Relaxed structures from a DFT study of Nb on Mo's site beside O on S's site in free-standing monolayer 2H-MoS2

They can include metastable forms and reference structures, such as a clean host or a free molecule. Learned potentials proposed many of the starting structures, and made any amorphous part.

A slab (Mo35NbOS71, charge +2, net moment 1 μB), relaxed in r2SCAN+rVV10:
108
Lattice="19.0338 0 0 -9.5169 16.4837 0 0 0 19" pbc="T T F"
S -0.001 1.878 7.821
S 3.181 1.842 8.012
S 15.854 1.84 8.011
S -1.604 4.601 7.998
S 1.605 4.598 7.999
S 4.769 4.586 8.045
S 14.262 4.587 8.045
S -3.179 7.335 8.043
S 3.18 7.336 8.044
S -0.001 7.35 8.022
S -1.586 10.081 8.047
S 1.587 10.079 8.047
S -7.903 15.538 8.029
S 7.903 15.54 8.03
S -4.732 15.562 8.041
S 4.73 15.562 8.041
S 6.349 1.835 8.055
S 9.516 1.837 8.063
S 12.685 1.836 8.055
S 7.935 4.583 8.064
S 11.099 4.581 8.064
S 6.349 7.326 8.061
S 9.516 7.327 8.069
S 12.685 7.328 8.061
S -4.758 10.069 8.059
S 4.756 10.069 8.059
S 7.934 10.069 8.066
S 11.101 10.068 8.066
S -6.323 12.801 8.054
S -3.163 12.816 8.052
S -0.001 12.823 8.053
S 3.163 12.817 8.052
S 6.324 12.799 8.053
S 9.516 12.821 8.066
S -1.576 15.568 8.052
S 1.576 15.567 8.052
Mo -1.529 2.744 9.494
Mo 1.527 2.74 9.495
Mo 3.186 0.006 9.573
Mo 6.352 0 9.604
Mo 12.68 0.003 9.604
Mo 15.845 0.003 9.573
Nb 0.001 0.113 9.551
Mo 4.742 2.748 9.592
Mo 11.102 2.749 9.616
Mo 14.295 2.748 9.591
Mo 7.929 2.753 9.616
Mo -3.171 5.493 9.584
Mo 0.001 5.495 9.55
Mo 3.169 5.496 9.585
Mo 6.339 5.494 9.614
Mo 9.518 5.492 9.623
Mo 12.692 5.498 9.613
Mo -4.755 8.236 9.612
Mo -1.583 8.246 9.593
Mo 1.581 8.243 9.594
Mo 4.757 8.236 9.612
Mo 7.929 8.243 9.623
Mo 11.103 8.24 9.623
Mo -6.341 10.982 9.616
Mo -3.17 10.987 9.61
Mo 0.002 10.987 9.605
Mo 3.168 10.99 9.61
Mo 6.34 10.98 9.617
Mo 9.518 10.995 9.62
Mo -7.896 13.721 9.604
Mo -4.747 13.735 9.605
Mo -1.582 13.74 9.61
Mo 1.58 13.737 9.609
Mo 4.749 13.734 9.605
Mo 7.895 13.723 9.604
Mo 0.002 16.482 9.613
O -0.002 1.877 10.55
S 3.098 1.846 11.103
S 15.937 1.844 11.102
S -1.554 4.537 11.094
S 1.553 4.535 11.095
S -0.001 7.31 11.135
S -7.917 15.588 11.124
S -4.755 15.578 11.147
S 4.752 15.578 11.147
S 7.918 15.59 11.124
S 6.325 1.833 11.156
S 9.516 1.833 11.17
S 12.71 1.835 11.155
S 4.739 4.575 11.151
S 7.926 4.578 11.174
S 11.109 4.577 11.173
S 14.293 4.576 11.15
S -3.159 7.314 11.152
S 3.159 7.316 11.152
S 6.338 7.322 11.174
S 9.516 7.326 11.179
S 12.697 7.323 11.173
S -4.75 10.068 11.169
S -1.581 10.067 11.16
S 1.581 10.065 11.16
S 4.748 10.068 11.169
S 7.93 10.074 11.176
S 11.105 10.073 11.176
S -6.323 12.815 11.165
S -3.166 12.819 11.165
S -0.001 12.818 11.164
S 3.167 12.82 11.165
S 6.324 12.813 11.165
S 9.516 12.84 11.155
S -1.584 15.569 11.167
S 1.584 15.567 11.166

A slab (Mo35NbOS71, charge +1), relaxed in r2SCAN+rVV10:
108
Lattice="19.0338 0 0 -9.5169 16.4837 0 0 0 19" pbc="T T F"
S 0 1.882 7.823
S 3.18 1.843 8.012
S 15.855 1.843 8.012
S -1.603 4.602 7.999
S 1.604 4.601 7.999
S 4.77 4.587 8.044
S 14.264 4.587 8.044
S -3.178 7.335 8.042
S 3.179 7.335 8.042
S 0.001 7.351 8.021
S -1.585 10.08 8.046
S 1.586 10.08 8.046
S -7.899 15.542 8.025
S 7.9 15.542 8.026
S -4.728 15.561 8.04
S 4.728 15.561 8.04
S 6.35 1.837 8.053
S 9.517 1.838 8.06
S 12.685 1.837 8.053
S 7.935 4.582 8.062
S 11.099 4.582 8.062
S 6.349 7.327 8.06
S 9.517 7.326 8.068
S 12.686 7.327 8.06
S -4.754 10.068 8.057
S 4.755 10.068 8.057
S 7.932 10.068 8.065
S 11.103 10.068 8.065
S -6.324 12.801 8.058
S -3.16 12.815 8.05
S 0 12.821 8.05
S 3.161 12.815 8.05
S 6.325 12.801 8.058
S 9.517 12.817 8.063
S -1.575 15.568 8.051
S 1.576 15.568 8.051
Nb 0.001 0.104 9.544
Mo -1.53 2.744 9.495
Mo 1.53 2.744 9.495
Mo 3.189 0.003 9.57
Mo 6.356 0.001 9.602
Mo 9.517 0.002 9.611
Mo 12.678 0.001 9.602
Mo 15.846 0.003 9.571
Mo 4.74 2.752 9.59
Mo 7.928 2.75 9.614
Mo 11.107 2.75 9.614
Mo 14.295 2.752 9.589
Mo -3.168 5.494 9.584
Mo 0.001 5.499 9.551
Mo 3.168 5.495 9.585
Mo 6.344 5.495 9.613
Mo 9.517 5.495 9.622
Mo 12.69 5.495 9.612
Mo -4.754 8.239 9.61
Mo -1.584 8.242 9.593
Mo 1.585 8.242 9.593
Mo 4.755 8.239 9.611
Mo 7.929 8.24 9.622
Mo 11.106 8.24 9.621
Mo -6.338 10.978 9.615
Mo -3.166 10.987 9.609
Mo 0 10.99 9.605
Mo 3.167 10.987 9.609
Mo 6.339 10.978 9.615
Mo 9.517 10.996 9.618
Mo -7.905 13.727 9.6
Mo -4.743 13.736 9.603
Mo -1.582 13.736 9.608
Mo 1.582 13.736 9.608
Mo 4.744 13.736 9.603
Mo 7.905 13.728 9.6
O 0 1.872 10.542
S 3.098 1.845 11.101
S 15.937 1.845 11.101
S -1.554 4.539 11.095
S 1.555 4.539 11.095
S 4.741 4.576 11.15
S 14.293 4.576 11.149
S 0 7.311 11.136
S -7.914 15.593 11.119
S -4.751 15.578 11.144
S 4.751 15.577 11.144
S 7.915 15.593 11.119
S 6.326 1.835 11.154
S 9.517 1.834 11.169
S 12.709 1.835 11.154
S 7.926 4.578 11.173
S 11.109 4.578 11.173
S -3.159 7.315 11.152
S 3.159 7.316 11.153
S 6.338 7.323 11.172
S 9.517 7.326 11.177
S 12.697 7.323 11.172
S -4.747 10.067 11.168
S -1.581 10.066 11.159
S 1.581 10.066 11.159
S 4.748 10.067 11.168
S 7.929 10.074 11.173
S 11.106 10.074 11.173
S -6.326 12.817 11.156
S -3.163 12.819 11.164
S 0 12.818 11.164
S 3.164 12.819 11.164
S 6.327 12.817 11.156
S 9.517 12.838 11.151
S -1.583 15.569 11.164
S 1.584 15.569 11.164

A slab (Mo35NbOS71, net moment 1 μB), relaxed in r2SCAN+rVV10:
108
Lattice="19.0338 0 0 -9.5169 16.4837 0 0 0 19" pbc="T T F"
S 0 1.88 7.824
S 3.178 1.843 8.006
S 6.347 1.837 8.049
S 12.687 1.837 8.049
S 15.856 1.843 8.006
S -1.603 4.597 7.994
S 1.603 4.597 7.994
S 4.768 4.585 8.04
S 14.266 4.585 8.04
S -3.177 7.332 8.04
S 0 7.345 8.02
S 3.177 7.332 8.04
S -1.586 10.078 8.046
S 1.586 10.078 8.046
S -3.163 12.817 8.05
S 0 12.821 8.05
S 3.164 12.817 8.049
S -7.902 15.542 8.016
S 7.903 15.542 8.016
S -4.734 15.563 8.035
S -1.578 15.569 8.05
S 1.579 15.569 8.05
S 4.735 15.563 8.035
S 9.517 1.837 8.058
S 7.934 4.581 8.06
S 11.1 4.581 8.06
S 6.348 7.327 8.059
S 9.517 7.326 8.065
S 12.686 7.327 8.059
S -4.755 10.068 8.055
S 4.756 10.068 8.055
S 7.931 10.07 8.063
S 11.103 10.07 8.063
S -6.328 12.804 8.052
S 6.328 12.804 8.052
S 9.517 12.818 8.059
Nb 0 0.105 9.541
Mo -1.531 2.741 9.495
Mo 1.531 2.741 9.495
Mo 3.183 0.007 9.567
Mo 6.35 0.002 9.6
Mo 9.517 0.002 9.61
Mo 12.684 0.002 9.6
Mo 15.851 0.007 9.568
Mo 7.927 2.749 9.612
Mo 11.108 2.75 9.612
Mo 4.74 2.752 9.588
Mo 14.294 2.752 9.588
Mo -3.166 5.491 9.584
Mo 0 5.493 9.55
Mo 3.167 5.491 9.584
Mo 6.342 5.494 9.611
Mo 9.517 5.494 9.619
Mo 12.692 5.494 9.611
Mo -4.754 8.238 9.609
Mo -1.584 8.24 9.593
Mo 1.584 8.24 9.593
Mo 4.754 8.238 9.609
Mo 7.929 8.241 9.62
Mo 11.105 8.241 9.62
Mo -6.338 10.982 9.613
Mo -3.168 10.987 9.608
Mo 0 10.988 9.604
Mo 3.168 10.987 9.608
Mo 6.338 10.982 9.613
Mo 9.517 10.993 9.616
Mo -7.909 13.728 9.598
Mo -4.748 13.737 9.601
Mo -1.583 13.737 9.607
Mo 1.583 13.737 9.607
Mo 4.749 13.737 9.601
Mo 7.909 13.728 9.598
O 0 1.872 10.557
S 3.095 1.845 11.104
S 15.939 1.845 11.104
S -1.553 4.533 11.1
S 1.553 4.533 11.1
S 0 7.305 11.135
S -7.919 15.595 11.126
S -4.76 15.58 11.144
S 4.76 15.58 11.144
S 7.919 15.595 11.126
S 6.323 1.835 11.154
S 9.517 1.833 11.167
S 12.712 1.835 11.154
S 4.739 4.574 11.151
S 7.925 4.577 11.171
S 11.109 4.577 11.171
S 14.295 4.574 11.15
S -3.158 7.312 11.153
S 3.159 7.312 11.153
S 6.337 7.322 11.17
S 9.517 7.325 11.176
S 12.697 7.322 11.17
S -4.749 10.067 11.167
S -1.582 10.065 11.158
S 1.582 10.065 11.158
S 4.749 10.067 11.167
S 7.928 10.076 11.172
S 11.106 10.076 11.172
S -6.33 12.82 11.159
S -3.167 12.821 11.162
S 0 12.819 11.163
S 3.168 12.821 11.162
S 6.331 12.82 11.159
S 9.517 12.838 11.152
S -1.587 15.57 11.163
S 1.587 15.57 11.163

A slab (Mo35NbOS71, charge +1), relaxed in HSE06:
108
Lattice="18.902 0 0 -9.451 16.3696 0 0 0 19" pbc="T T F"
S 0 1.867 7.838
S 3.162 1.833 8.016
S 15.74 1.833 8.016
S -1.594 4.567 8
S 1.594 4.567 8
S 4.739 4.555 8.044
S 14.163 4.556 8.043
S -3.157 7.283 8.039
S 0 7.298 8.02
S 3.157 7.283 8.039
S -1.574 10.01 8.045
S 1.575 10.01 8.045
S -4.694 15.459 8.047
S 4.694 15.459 8.047
S 6.306 1.825 8.055
S 9.451 1.827 8.062
S 12.596 1.825 8.055
S 7.881 4.551 8.061
S 11.021 4.551 8.06
S 6.305 7.276 8.058
S 9.451 7.276 8.066
S 12.597 7.276 8.058
S -4.721 9.997 8.057
S 4.721 9.997 8.057
S 7.879 10 8.065
S 11.023 10 8.065
S -6.27 12.709 8.058
S -3.137 12.729 8.052
S 0 12.735 8.051
S 3.137 12.729 8.052
S 6.27 12.709 8.057
S 9.451 12.742 8.075
S -7.841 15.433 8.054
S 7.842 15.433 8.054
S -1.564 15.463 8.053
S 1.564 15.463 8.053
Mo -1.534 2.727 9.496
Mo 1.535 2.727 9.496
Mo 0 5.461 9.545
Mo 3.168 0.008 9.576
Mo 6.316 0.003 9.6
Mo 9.451 0.004 9.607
Mo 12.586 0.003 9.6
Mo 15.734 0.008 9.576
Nb 0 0.141 9.575
Mo 4.71 2.738 9.587
Mo 7.873 2.734 9.609
Mo 11.029 2.734 9.609
Mo 14.192 2.738 9.587
Mo -3.147 5.456 9.577
Mo 3.147 5.456 9.577
Mo 6.302 5.458 9.605
Mo 9.451 5.458 9.613
Mo 12.6 5.458 9.605
Mo -4.722 8.18 9.602
Mo -1.574 8.185 9.584
Mo 1.574 8.185 9.584
Mo 4.722 8.18 9.602
Mo 7.873 8.184 9.613
Mo 11.029 8.184 9.613
Mo -3.143 10.911 9.601
Mo 0 10.913 9.596
Mo 3.143 10.911 9.601
Mo 6.296 10.9 9.609
Mo 9.451 10.924 9.614
Mo 12.606 10.9 9.609
Mo -7.822 13.621 9.605
Mo -4.708 13.642 9.601
Mo -1.57 13.643 9.603
Mo 1.57 13.643 9.603
Mo 4.708 13.642 9.6
Mo 7.822 13.621 9.605
O 0 1.865 10.55
S 3.083 1.842 11.101
S 6.285 1.825 11.145
S 12.618 1.825 11.145
S 15.819 1.842 11.101
S -1.546 4.514 11.085
S 1.546 4.514 11.085
S 4.71 4.549 11.138
S 14.192 4.549 11.138
S -3.137 7.265 11.138
S 0 7.26 11.12
S 3.137 7.265 11.138
S -1.569 9.995 11.143
S 1.569 9.995 11.143
S 0 12.729 11.15
S 9.451 12.753 11.141
S -7.843 15.468 11.111
S -4.71 15.472 11.138
S 4.71 15.472 11.138
S 7.843 15.468 11.111
S 9.451 1.824 11.156
S 7.872 4.549 11.16
S 11.03 4.549 11.159
S 6.294 7.272 11.157
S 9.451 7.275 11.162
S 12.608 7.272 11.157
S -4.713 9.993 11.153
S 4.713 9.994 11.153
S 7.874 10.002 11.16
S 11.028 10.002 11.16
S -6.265 12.715 11.153
S -3.138 12.729 11.152
S 3.138 12.729 11.152
S 6.265 12.715 11.153
S -1.569 15.462 11.154
S 1.57 15.462 11.154

A slab (Mo35NbOS71, net moment 1 μB), relaxed in HSE06:
108
Lattice="18.902 0 0 -9.451 16.3696 0 0 0 19" pbc="T T F"
S 0 1.869 7.84
S 3.156 1.832 8.013
S 15.745 1.832 8.013
S -1.592 4.562 7.998
S 1.592 4.562 7.998
S 4.734 4.553 8.043
S 14.167 4.553 8.043
S -3.155 7.279 8.042
S 0 7.292 8.024
S 3.155 7.279 8.042
S -1.575 10.009 8.048
S 1.575 10.009 8.048
S -7.849 15.436 8.033
S 7.849 15.436 8.033
S -4.705 15.459 8.042
S 4.705 15.459 8.042
S 6.303 1.825 8.053
S 9.451 1.825 8.061
S 12.599 1.825 8.053
S 7.878 4.55 8.061
S 11.023 4.55 8.061
S 6.304 7.276 8.06
S 9.451 7.276 8.066
S 12.598 7.276 8.059
S -4.722 9.999 8.058
S 4.722 9.999 8.058
S 7.876 10.001 8.065
S 11.026 10.001 8.064
S -6.279 12.715 8.054
S -3.142 12.731 8.054
S 0 12.735 8.053
S 3.142 12.731 8.054
S 6.279 12.715 8.054
S 9.451 12.734 8.07
S -1.569 15.463 8.054
S 1.569 15.463 8.054
Mo -1.528 2.724 9.497
Mo 1.528 2.724 9.497
Mo 0 5.454 9.548
Mo 3.161 0.013 9.571
Mo 6.306 0.003 9.598
Mo 9.451 0.003 9.605
Mo 12.596 0.003 9.598
Mo 15.741 0.013 9.571
Nb 0 0.126 9.558
Mo 4.709 2.736 9.586
Mo 7.872 2.732 9.607
Mo 11.03 2.732 9.607
Mo 14.193 2.736 9.585
Mo -3.145 5.453 9.579
Mo 3.145 5.453 9.579
Mo 6.299 5.457 9.604
Mo 9.451 5.457 9.612
Mo 12.603 5.457 9.604
Mo -4.721 8.18 9.602
Mo -1.573 8.182 9.586
Mo 1.573 8.182 9.587
Mo 4.721 8.18 9.603
Mo 7.874 8.185 9.613
Mo 11.028 8.185 9.612
Mo -6.294 10.906 9.608
Mo -3.146 10.912 9.602
Mo 0 10.913 9.598
Mo 3.146 10.912 9.602
Mo 6.294 10.906 9.608
Mo 9.451 10.916 9.612
Mo -7.838 13.626 9.6
Mo -4.715 13.643 9.599
Mo -1.572 13.644 9.602
Mo 1.572 13.644 9.602
Mo 4.715 13.643 9.599
Mo 7.839 13.626 9.6
O -0.001 1.866 10.562
S 3.078 1.838 11.1
S 6.281 1.824 11.144
S 12.621 1.824 11.143
S 15.823 1.839 11.1
S -1.544 4.505 11.092
S 1.544 4.505 11.093
S 4.708 4.545 11.139
S 14.194 4.545 11.138
S -3.137 7.261 11.139
S 0 7.254 11.121
S 3.137 7.261 11.139
S -1.571 9.995 11.144
S 1.571 9.995 11.144
S -3.144 12.733 11.15
S 0 12.73 11.149
S 3.144 12.733 11.15
S 9.451 12.748 11.141
S -7.858 15.478 11.124
S -4.726 15.474 11.137
S 4.726 15.475 11.137
S 7.858 15.478 11.124
S 9.451 1.822 11.154
S 7.871 4.547 11.157
S 11.032 4.547 11.157
S 6.293 7.272 11.156
S 9.451 7.275 11.16
S 12.609 7.272 11.155
S -4.715 9.996 11.152
S 4.715 9.996 11.153
S 7.873 10.004 11.159
S 11.029 10.004 11.159
S -6.278 12.726 11.153
S 6.278 12.726 11.153
S -1.575 15.464 11.151
S 1.575 15.464 11.151

A slab (Mo35NbOS71, charge -1), relaxed in r2SCAN+rVV10:
108
Lattice="19.0338 0 0 -9.5169 16.4837 0 0 0 19" pbc="T T F"
S 0.001 1.87 7.825
S 3.173 1.844 8.005
S 6.343 1.836 8.048
S 12.691 1.836 8.045
S 15.862 1.844 8.002
S -1.599 4.588 7.996
S 1.6 4.588 7.998
S 4.764 4.585 8.043
S 14.27 4.585 8.04
S -3.175 7.328 8.044
S 0 7.339 8.026
S 3.175 7.328 8.045
S -1.587 10.076 8.049
S 1.587 10.076 8.049
S -6.341 12.812 8.047
S 3.169 12.817 8.049
S 6.341 12.812 8.045
S 9.517 12.814 8.047
S -7.909 15.543 7.989
S 7.91 15.544 7.988
S -4.745 15.563 8.03
S -1.583 15.568 8.05
S 1.582 15.568 8.048
S 4.746 15.563 8.028
S 9.516 1.835 8.058
S 7.931 4.581 8.062
S 11.102 4.581 8.061
S 6.346 7.328 8.062
S 9.517 7.327 8.067
S 12.688 7.328 8.061
S -4.757 10.071 8.057
S 4.757 10.07 8.056
S 7.93 10.071 8.062
S 11.104 10.072 8.062
S -3.17 12.818 8.05
S 0 12.82 8.05
Nb 0.001 0.083 9.52
Mo -1.524 2.731 9.498
Mo 1.525 2.731 9.499
Mo 3.174 0.008 9.562
Mo 6.342 0 9.599
Mo 9.517 0 9.608
Mo 12.692 0 9.596
Mo 15.861 0.009 9.56
Mo 7.925 2.747 9.612
Mo 11.109 2.747 9.61
Mo 4.739 2.751 9.589
Mo 14.295 2.751 9.585
Mo -3.163 5.486 9.586
Mo 0 5.486 9.556
Mo 3.164 5.487 9.589
Mo 6.34 5.494 9.613
Mo 9.517 5.494 9.62
Mo 12.694 5.494 9.611
Mo -4.753 8.239 9.611
Mo -1.583 8.238 9.596
Mo 1.584 8.238 9.597
Mo 4.753 8.239 9.612
Mo 7.929 8.242 9.62
Mo 11.105 8.242 9.62
Mo -6.34 10.99 9.612
Mo -3.17 10.988 9.608
Mo 0 10.988 9.605
Mo 3.17 10.988 9.608
Mo 6.34 10.99 9.612
Mo 9.517 10.992 9.613
Mo -7.93 13.735 9.591
Mo -4.758 13.739 9.599
Mo -1.585 13.736 9.606
Mo 1.586 13.736 9.605
Mo 4.758 13.739 9.597
Mo 7.93 13.736 9.59
O 0 1.867 10.573
S 3.092 1.839 11.104
S 15.942 1.839 11.102
S -1.552 4.523 11.108
S 1.552 4.523 11.109
S 0 7.3 11.139
S -7.936 15.606 11.137
S -4.775 15.582 11.142
S 4.775 15.582 11.139
S 7.936 15.606 11.135
S 6.319 1.832 11.154
S 9.518 1.83 11.164
S 12.716 1.832 11.151
S 4.737 4.57 11.154
S 7.924 4.575 11.171
S 11.111 4.575 11.169
S 14.297 4.57 11.151
S -3.158 7.309 11.155
S 3.158 7.309 11.156
S 6.337 7.324 11.171
S 9.517 7.327 11.175
S 12.698 7.323 11.17
S -4.753 10.072 11.167
S -1.583 10.066 11.159
S 1.583 10.066 11.159
S 4.753 10.073 11.167
S 7.928 10.081 11.17
S 11.105 10.08 11.171
S -6.348 12.833 11.158
S -3.175 12.824 11.16
S 0.001 12.82 11.161
S 3.175 12.825 11.158
S 6.347 12.834 11.156
S 9.516 12.84 11.152
S -1.591 15.57 11.16
S 1.592 15.57 11.158

A slab (Mo35NbOS71, charge -1), relaxed in HSE06:
108
Lattice="18.902 0 0 -9.451 16.3696 0 0 0 19" pbc="T T F"
S 0 1.859 7.836
S 3.151 1.831 8.01
S 15.751 1.831 8.012
S -1.589 4.556 8.003
S 1.588 4.557 8.002
S 4.732 4.553 8.045
S 14.17 4.554 8.047
S -3.153 7.278 8.05
S 0 7.289 8.031
S 3.153 7.279 8.048
S -7.854 15.436 7.996
S 7.854 15.436 7.996
S -4.711 15.455 8.035
S 4.712 15.456 8.037
S 6.301 1.823 8.051
S 9.452 1.822 8.064
S 12.602 1.823 8.053
S 7.878 4.55 8.066
S 11.025 4.55 8.067
S 6.302 7.278 8.066
S 9.451 7.277 8.072
S 12.6 7.278 8.066
S -4.725 10.001 8.062
S -1.576 10.007 8.054
S 1.576 10.007 8.054
S 4.725 10.002 8.062
S 7.875 10.002 8.068
S 11.027 10.002 8.068
S -6.297 12.723 8.052
S -3.147 12.729 8.056
S 0 12.732 8.057
S 3.148 12.73 8.056
S 6.297 12.723 8.053
S 9.451 12.725 8.055
S -1.57 15.46 8.055
S 1.572 15.46 8.056
Nb 0 0.081 9.522
Mo -1.517 2.714 9.499
Mo 1.517 2.714 9.497
Mo 3.155 0.008 9.559
Mo 6.3 0 9.595
Mo 9.451 0 9.606
Mo 12.603 0.001 9.596
Mo 15.748 0.01 9.562
Mo 4.708 2.733 9.583
Mo 7.871 2.729 9.608
Mo 11.032 2.729 9.609
Mo 14.194 2.734 9.585
Mo -3.143 5.449 9.584
Mo 0 5.45 9.553
Mo 3.143 5.449 9.583
Mo 6.296 5.456 9.607
Mo 9.451 5.456 9.616
Mo 12.605 5.456 9.609
Mo -4.72 8.182 9.608
Mo -1.573 8.181 9.593
Mo 1.573 8.181 9.593
Mo 4.72 8.182 9.608
Mo 7.874 8.185 9.617
Mo 11.028 8.186 9.617
Mo -6.296 10.913 9.61
Mo -3.148 10.912 9.606
Mo 0 10.912 9.603
Mo 3.148 10.912 9.606
Mo 6.296 10.913 9.61
Mo 9.451 10.915 9.611
Mo -7.875 13.638 9.589
Mo -4.725 13.644 9.596
Mo -1.574 13.641 9.604
Mo 1.575 13.641 9.604
Mo 4.725 13.644 9.597
Mo 7.875 13.639 9.59
O 0 1.856 10.564
S 3.075 1.828 11.092
S 6.276 1.82 11.141
S 12.626 1.82 11.143
S 15.828 1.828 11.094
S -1.542 4.495 11.098
S 1.543 4.495 11.097
S 4.705 4.539 11.139
S 14.196 4.54 11.141
S 0 7.25 11.127
S -3.137 7.259 11.143
S 3.137 7.258 11.143
S -1.572 9.996 11.148
S 1.572 9.995 11.148
S -6.303 12.744 11.147
S -3.153 12.736 11.149
S 3.153 12.736 11.149
S 6.304 12.744 11.148
S 9.451 12.75 11.142
S -7.877 15.496 11.128
S -4.741 15.474 11.131
S -1.58 15.462 11.149
S 1.58 15.463 11.149
S 4.741 15.474 11.132
S 7.878 15.495 11.13
S 9.451 1.819 11.154
S 7.869 4.544 11.158
S 11.033 4.545 11.159
S 6.292 7.272 11.158
S 9.451 7.276 11.164
S 12.609 7.273 11.159
S -4.72 10.002 11.156
S 4.72 10.002 11.156
S 7.873 10.01 11.16
S 11.029 10.01 11.16
S 0 12.731 11.151

A slab (Mo35NbOS71, charge -2, net moment 1 μB), relaxed in r2SCAN+rVV10:
108
Lattice="19.0338 0 0 -9.5169 16.4837 0 0 0 19" pbc="T T F"
S 0.001 1.869 7.823
S 3.175 1.843 8.006
S 15.861 1.844 8.005
S -1.598 4.589 7.999
S 1.599 4.589 7.999
S 4.765 4.584 8.047
S 14.271 4.584 8.046
S -3.176 7.329 8.049
S 0.001 7.338 8.031
S 3.177 7.329 8.049
S -7.909 15.543 7.991
S 7.911 15.543 7.99
S -4.744 15.562 8.033
S 4.746 15.563 8.033
S 6.343 1.836 8.052
S 9.517 1.835 8.063
S 12.692 1.836 8.051
S 7.934 4.582 8.067
S 11.101 4.582 8.066
S 6.346 7.329 8.067
S 9.518 7.326 8.072
S 12.689 7.329 8.067
S -4.757 10.07 8.062
S -1.585 10.077 8.055
S 1.587 10.077 8.054
S 4.758 10.07 8.062
S 7.931 10.073 8.068
S 11.104 10.073 8.068
S -6.34 12.813 8.051
S -3.17 12.818 8.056
S 0.001 12.82 8.056
S 3.171 12.818 8.055
S 6.341 12.813 8.05
S 9.518 12.814 8.052
S -1.581 15.568 8.054
S 1.582 15.569 8.054
Nb 0.001 0.082 9.518
Mo -1.524 2.73 9.497
Mo 1.526 2.73 9.497
Mo 3.173 0.009 9.562
Mo 6.342 0 9.6
Mo 9.518 0 9.611
Mo 12.693 0 9.599
Mo 15.862 0.009 9.561
Mo 4.739 2.749 9.589
Mo 7.925 2.747 9.615
Mo 11.111 2.747 9.614
Mo 14.296 2.75 9.588
Mo -3.162 5.486 9.589
Mo 0.001 5.484 9.557
Mo 3.163 5.486 9.59
Mo 6.34 5.493 9.615
Mo 9.518 5.495 9.623
Mo 12.695 5.493 9.614
Mo -4.752 8.239 9.614
Mo -1.583 8.237 9.599
Mo 1.585 8.237 9.599
Mo 4.754 8.239 9.615
Mo 7.93 8.243 9.624
Mo 11.105 8.243 9.623
Mo -6.339 10.992 9.616
Mo -3.17 10.988 9.612
Mo 0.001 10.988 9.609
Mo 3.172 10.988 9.611
Mo 6.34 10.992 9.615
Mo 9.518 10.994 9.616
Mo -7.929 13.737 9.593
Mo -4.759 13.74 9.601
Mo -1.585 13.737 9.609
Mo 1.587 13.737 9.608
Mo 4.76 13.74 9.6
Mo 7.931 13.737 9.593
O 0.001 1.865 10.569
S 3.092 1.84 11.102
S 15.943 1.84 11.101
S -1.55 4.521 11.107
S 1.552 4.521 11.107
S 0.001 7.297 11.137
S -7.937 15.608 11.136
S -4.776 15.582 11.141
S 4.778 15.582 11.14
S 7.939 15.609 11.135
S 6.318 1.832 11.154
S 9.518 1.83 11.165
S 12.718 1.832 11.152
S 4.737 4.568 11.152
S 7.925 4.576 11.171
S 11.111 4.576 11.17
S 14.298 4.568 11.151
S -3.159 7.308 11.155
S 3.16 7.309 11.156
S 6.337 7.324 11.171
S 9.518 7.326 11.177
S 12.699 7.323 11.171
S -4.752 10.072 11.168
S -1.582 10.066 11.159
S 1.583 10.066 11.159
S 4.754 10.072 11.168
S 7.93 10.082 11.171
S 11.105 10.082 11.171
S -6.347 12.835 11.159
S -3.176 12.826 11.16
S 0.001 12.819 11.162
S 3.177 12.826 11.159
S 6.348 12.836 11.158
S 9.517 12.841 11.153
S -1.591 15.571 11.16
S 1.593 15.571 11.159
